Relaxed structures: P6222 NbSi2(0001) on Fm-3m Rb2SnCl6(111)

7 cells of NbSi2(0001) on 3 of Rb2SnCl6(111), with [1-540] along [1-21]; the film is strained by −3.0% and −3.0% in the plane and +1.4% along its normal. The learned potential PET-MAD placed the film on the substrate, for up to three pairs of terminations. DFT then relaxed up to 6 Å on each side of the interface, with the rest of the substrate held and the rest of the film rigid, and the same atoms of each slab alone.

The interface (72 Cl, 42 Nb, 24 Rb, 84 Si and 12 Sn atoms), relaxed in r2SCAN+rVV10:
234
Lattice="0 12.2751 0 -10.6306 -6.1376 0 0 0 50.4" pbc="T T F"
Cl -8.894 -5.128 7.529
Cl -7.088 -2.009 7.527
Cl -8.83 1.005 7.534
Cl -5.35 1.01 7.529
Cl -1.743 1.005 7.534
Cl -3.544 4.129 7.527
Cl -5.286 7.142 7.534
Cl -1.807 7.147 7.529
Cl -0.001 10.267 7.527
Rb -3.544 -2.046 7.696
Rb -7.087 4.092 7.696
Rb 0 4.092 7.696
Sn -10.629 -6.138 8.908
Sn -7.085 0 8.908
Sn -3.542 6.137 8.908
Rb -7.087 -4.09 10.427
Cl -8.804 -0.993 10.355
Cl -5.37 -0.992 10.358
Cl -7.09 1.983 10.358
Rb -3.543 2.048 10.427
Cl -0.003 1.983 10.358
Cl -8.913 5.146 10.358
Cl -5.26 5.145 10.355
Cl -1.826 5.146 10.358
Cl -3.546 8.121 10.358
Rb 0 8.186 10.427
Cl -1.716 11.283 10.355
Cl -8.815 -3.094 13.336
Cl -5.359 -3.094 13.336
Rb -7.087 0 13.3
Rb 0 0 13.3
Cl -3.543 0.051 13.336
Cl -8.903 3.043 13.336
Cl -5.271 3.043 13.336
Cl -1.816 3.043 13.336
Rb -3.543 6.138 13.3
Cl -7.087 6.189 13.336
Cl 0 6.189 13.336
Cl -1.728 9.181 13.336
Sn -7.087 -4.092 14.747
Sn -3.543 2.046 14.747
Sn 0 8.183 14.747
Cl -8.815 -5.089 16.158
Cl -7.087 -2.097 16.158
Rb -3.543 -2.046 16.194
Cl -8.903 1.048 16.158
Cl -5.271 1.048 16.158
Cl -1.816 1.048 16.158
Cl -3.543 4.041 16.158
Rb -7.087 4.092 16.194
Rb 0 4.092 16.194
Cl -5.359 7.186 16.158
Cl -1.728 7.186 16.158
Cl 0 10.178 16.158
Rb -7.087 -4.092 19.087
Cl -8.903 -1.048 19.123
Cl -5.271 -1.048 19.123
Cl -1.816 -1.048 19.123
Rb -3.543 2.046 19.087
Cl -7.087 2.097 19.123
Cl 0 2.097 19.123
Cl -8.815 5.089 19.123
Cl -5.359 5.089 19.123
Cl -1.728 5.089 19.123
Cl -3.543 8.234 19.123
Rb 0 8.183 19.087
Sn -3.543 -2.046 20.534
Sn -7.087 4.092 20.534
Sn 0 4.092 20.534
Cl -8.903 -3.043 21.944
Cl -5.271 -3.043 21.944
Cl -3.543 -0.051 21.944
Cl -8.815 3.094 21.944
Cl -5.359 3.094 21.944
Cl -1.728 3.094 21.944
Cl -7.087 6.086 21.944
Cl 0 6.086 21.944
Cl -1.816 9.232 21.944
Rb -7.087 0 21.98
Rb 0 0 21.98
Rb -3.543 6.138 21.98
Rb -0.045 4.073 24.584
Cl -7.118 -2.178 24.799
Rb -6.928 4.23 24.798
Cl -1.688 7.166 24.849
Rb -3.506 10.022 24.774
Cl -1.749 0.914 24.889
Cl -8.354 1.106 24.993
Cl -3.592 4.238 25.124
Cl -8.933 6.929 25.052
Cl -5.293 7.222 25.517
Cl -0.08 10.102 25.626
Cl -4.993 0.579 25.731
Sn -7.074 -0.43 26.56
Sn -0.154 0.077 26.624
Sn -3.151 6.236 26.687
Cl -0.736 4.711 27.535
Rb -9.953 1.5 27.708
Rb -3.124 2.451 27.694
Rb -7.648 -4.238 27.77
Cl -7.079 1.546 29.233
Cl -4.678 4.75 29.222
Cl -8.66 5.271 29.197
Cl -2.807 -0.17 29.281
Cl -1.714 8.545 29.273
Cl -5.27 9.226 29.266
Cl -8.758 -1.466 29.757
Cl -0.35 2.187 29.75
Nb -4.273 4.664 31.626
Nb -1.223 8.247 31.626
Nb -5.668 -3.219 31.67
Nb -2.753 0.258 31.68
Nb -7.268 1.232 31.663
Nb -8.736 5.516 31.661
Si -1.721 5.569 31.75
Si -8.233 -4.111 31.797
Nb -10.287 -2.327 31.762
Si -7.63 -1.52 31.761
Si -5.271 -0.563 31.837
Si -0.033 1.105 31.757
Si -9.325 2.935 31.836
Si -6.271 6.485 31.81
Si -3.691 7.23 31.829
Si -0.673 10.832 31.824
Si -9.93 0.379 31.872
Si -4.759 2.043 31.852
Si -2.339 2.993 31.88
Si -6.731 3.803 31.882
Si -3.188 9.955 31.911
Nb -8.761 -0.57 33.946
Nb -1.168 2.041 33.936
Si -9.22 -3.174 33.968
Si -6.756 -2.378 34.018
Si -1.663 -0.542 33.981
Si -6.217 0.348 33.986
Si -3.75 1.141 33.99
Si -8.304 2.027 33.981
Si -3.197 3.851 34.021
Si -7.735 4.725 33.997
Si -0.718 4.671 33.956
Si -5.257 5.519 33.979
Si -9.786 6.39 34.006
Si -0.153 7.366 34.014
Si -4.682 8.225 33.986
Si -2.208 9.023 34.002
Nb -4.224 -1.442 34.066
Nb -5.747 2.926 34.077
Nb -10.292 3.816 34.052
Nb -2.701 6.429 34.054
Nb -7.241 7.313 34.05
Nb -9.535 -4.511 36.213
Si -7.049 -3.607 36.245
Si -8.984 -1.911 36.206
Nb -6.493 -1.015 36.227
Si -4.012 -0.096 36.25
Si -1.392 0.718 36.217
Si -8.561 0.77 36.216
Si -10.492 2.455 36.248
Nb -3.457 2.493 36.221
Nb -8.011 3.368 36.227
Si -0.966 3.395 36.2
Si -5.525 4.289 36.247
Si -2.897 5.084 36.249
Si -10.09 5.17 36.24
Si -7.46 5.966 36.245
Nb -0.416 5.995 36.213
Nb -4.971 6.874 36.228
Si -2.487 7.787 36.245
Si -4.423 9.466 36.244
Nb -1.942 10.392 36.221
Si -5.941 1.577 36.253
Si -8.261 -4.026 38.447
Nb -5.735 -3.206 38.448
Nb -10.291 -2.329 38.448
Si -7.763 -1.508 38.447
Si -5.224 -0.518 38.447
Nb -2.697 0.302 38.448
Si -9.78 0.358 38.447
Si -0.169 1.122 38.447
Nb -7.253 1.178 38.448
Si -4.725 1.999 38.447
Si -9.281 2.876 38.447
Si -2.187 2.989 38.447
Si -6.743 3.866 38.447
Nb -4.216 4.686 38.448
Si -1.688 5.506 38.447
Nb -8.772 5.562 38.448
Si -6.244 6.383 38.447
Si -3.705 7.373 38.447
Nb -1.179 8.193 38.448
Si -3.207 9.89 38.447
Si -0.668 10.88 38.447
Nb -4.214 -1.453 40.637
Nb -8.77 -0.576 40.637
Nb -1.177 2.054 40.637
Nb -5.733 2.931 40.637
Nb -10.289 3.807 40.637
Nb -2.696 6.438 40.637
Nb -7.252 7.315 40.637
Si -9.221 -3.193 40.661
Si -6.8 -2.343 40.664
Si -1.628 -0.563 40.661
Si -6.184 0.314 40.661
Si -3.763 1.164 40.664
Si -8.319 2.041 40.664
Si -3.146 3.821 40.661
Si -7.702 4.698 40.661
Si -0.725 4.671 40.664
Si -5.281 5.548 40.664
Si -9.837 6.425 40.664
Si -0.109 7.328 40.661
Si -4.665 8.205 40.661
Si -2.244 9.055 40.664
Nb -9.526 -4.523 42.836
Nb -6.489 -1.016 42.836
Nb -3.451 2.491 42.836
Nb -8.007 3.368 42.836
Nb -0.414 5.998 42.836
Nb -4.97 6.875 42.836
Nb -1.933 10.382 42.836
Si -6.98 -3.615 42.883
Si -9.031 -1.924 42.877
Si -3.943 -0.108 42.883
Si -1.437 0.706 42.877
Si -8.499 0.769 42.883
Si -5.993 1.583 42.877
Si -10.549 2.46 42.877
Si -0.906 3.399 42.883
Si -5.462 4.276 42.883
Si -2.956 5.09 42.877
Si -10.018 5.153 42.883
Si -7.512 5.967 42.877
Si -2.425 7.783 42.883
Si -4.475 9.474 42.877

The strained slab of P6222 NbSi2(0001) alone (42 Nb and 84 Si atoms), relaxed in r2SCAN+rVV10:
126
Lattice="0 12.2751 0 -10.6306 -6.1376 0 0 0 25.6" pbc="T T F"
Si -8.271 -4.102 7.221
Si -7.729 -1.448 7.218
Si -5.232 -0.604 7.218
Si -9.786 0.278 7.222
Si -0.142 1.189 7.219
Si -4.692 2.055 7.222
Si -9.249 2.943 7.219
Si -2.189 2.899 7.22
Si -6.751 3.785 7.219
Si -1.66 5.572 7.221
Si -6.208 6.439 7.221
Si -3.708 7.284 7.217
Si -3.177 9.948 7.223
Si -0.669 10.797 7.221
Nb -5.721 -3.221 7.3
Nb -10.279 -2.334 7.299
Nb -2.685 0.285 7.299
Nb -7.241 1.169 7.3
Nb -4.202 4.668 7.299
Nb -8.758 5.558 7.3
Nb -1.165 8.184 7.298
Si -6.788 -2.368 9.45
Si -9.215 -3.189 9.451
Nb -4.205 -1.465 9.486
Nb -8.76 -0.586 9.486
Si -1.621 -0.56 9.451
Si -6.177 0.317 9.45
Si -3.75 1.137 9.45
Si -8.306 2.017 9.45
Nb -1.167 2.043 9.488
Nb -5.723 2.919 9.486
Nb -10.279 3.798 9.487
Si -3.139 3.823 9.452
Si -0.713 4.647 9.451
Si -7.696 4.702 9.45
Si -5.268 5.522 9.45
Si -9.825 6.401 9.451
Nb -2.686 6.427 9.488
Nb -7.242 7.304 9.485
Si -0.103 7.333 9.451
Si -4.658 8.207 9.451
Si -2.231 9.03 9.451
Nb -9.521 -4.533 11.678
Si -7.026 -3.62 11.687
Si -8.978 -1.94 11.688
Nb -6.483 -1.027 11.678
Si -3.989 -0.113 11.688
Si -1.385 0.69 11.688
Si -8.544 0.765 11.687
Si -5.941 1.567 11.688
Si -10.497 2.444 11.688
Nb -3.446 2.48 11.678
Nb -8.002 3.358 11.678
Si -0.951 3.395 11.688
Si -5.507 4.271 11.687
Si -10.063 5.149 11.688
Si -2.903 5.074 11.688
Si -7.459 5.951 11.687
Nb -0.408 5.988 11.678
Nb -4.965 6.864 11.678
Si -2.47 7.779 11.688
Si -4.422 9.458 11.688
Nb -1.927 10.372 11.678
Si -8.251 -4.039 13.904
Nb -5.725 -3.219 13.906
Nb -10.281 -2.342 13.906
Si -7.753 -1.522 13.904
Si -5.214 -0.532 13.904
Si -9.77 0.345 13.904
Nb -2.687 0.288 13.906
Si -0.159 1.108 13.904
Nb -7.243 1.165 13.906
Si -4.715 1.985 13.904
Si -9.271 2.862 13.904
Si -2.177 2.975 13.904
Si -6.733 3.852 13.904
Nb -4.206 4.672 13.906
Nb -8.762 5.549 13.906
Si -1.678 5.492 13.904
Si -6.234 6.369 13.904
Si -3.696 7.359 13.904
Nb -1.169 8.179 13.906
Si -3.197 9.876 13.904
Si -0.658 10.866 13.904
Si -9.211 -3.207 16.118
Si -6.79 -2.357 16.121
Nb -4.204 -1.467 16.095
Nb -8.76 -0.59 16.095
Si -1.618 -0.576 16.118
Si -6.174 0.301 16.118
Si -3.753 1.15 16.121
Si -8.309 2.027 16.121
Nb -1.167 2.04 16.095
Nb -5.723 2.917 16.095
Nb -10.279 3.794 16.095
Si -3.136 3.808 16.118
Si -7.692 4.685 16.118
Si -0.715 4.657 16.121
Si -5.271 5.534 16.121
Si -9.827 6.411 16.121
Nb -2.686 6.424 16.095
Nb -7.242 7.301 16.095
Si -0.099 7.315 16.118
Si -4.655 8.192 16.118
Si -2.234 9.041 16.121
Nb -9.516 -4.537 18.294
Si -6.97 -3.628 18.34
Si -9.021 -1.938 18.334
Nb -6.479 -1.03 18.294
Si -3.933 -0.121 18.34
Si -1.427 0.692 18.334
Si -8.489 0.755 18.34
Si -5.983 1.569 18.334
Si -10.539 2.446 18.334
Nb -3.441 2.478 18.294
Nb -7.997 3.354 18.294
Si -0.896 3.386 18.34
Si -5.452 4.263 18.34
Si -10.008 5.139 18.34
Si -2.946 5.077 18.334
Si -7.502 5.953 18.334
Nb -0.404 5.985 18.294
Nb -4.96 6.862 18.294
Si -2.414 7.77 18.34
Si -4.465 9.46 18.334
Nb -1.923 10.369 18.294
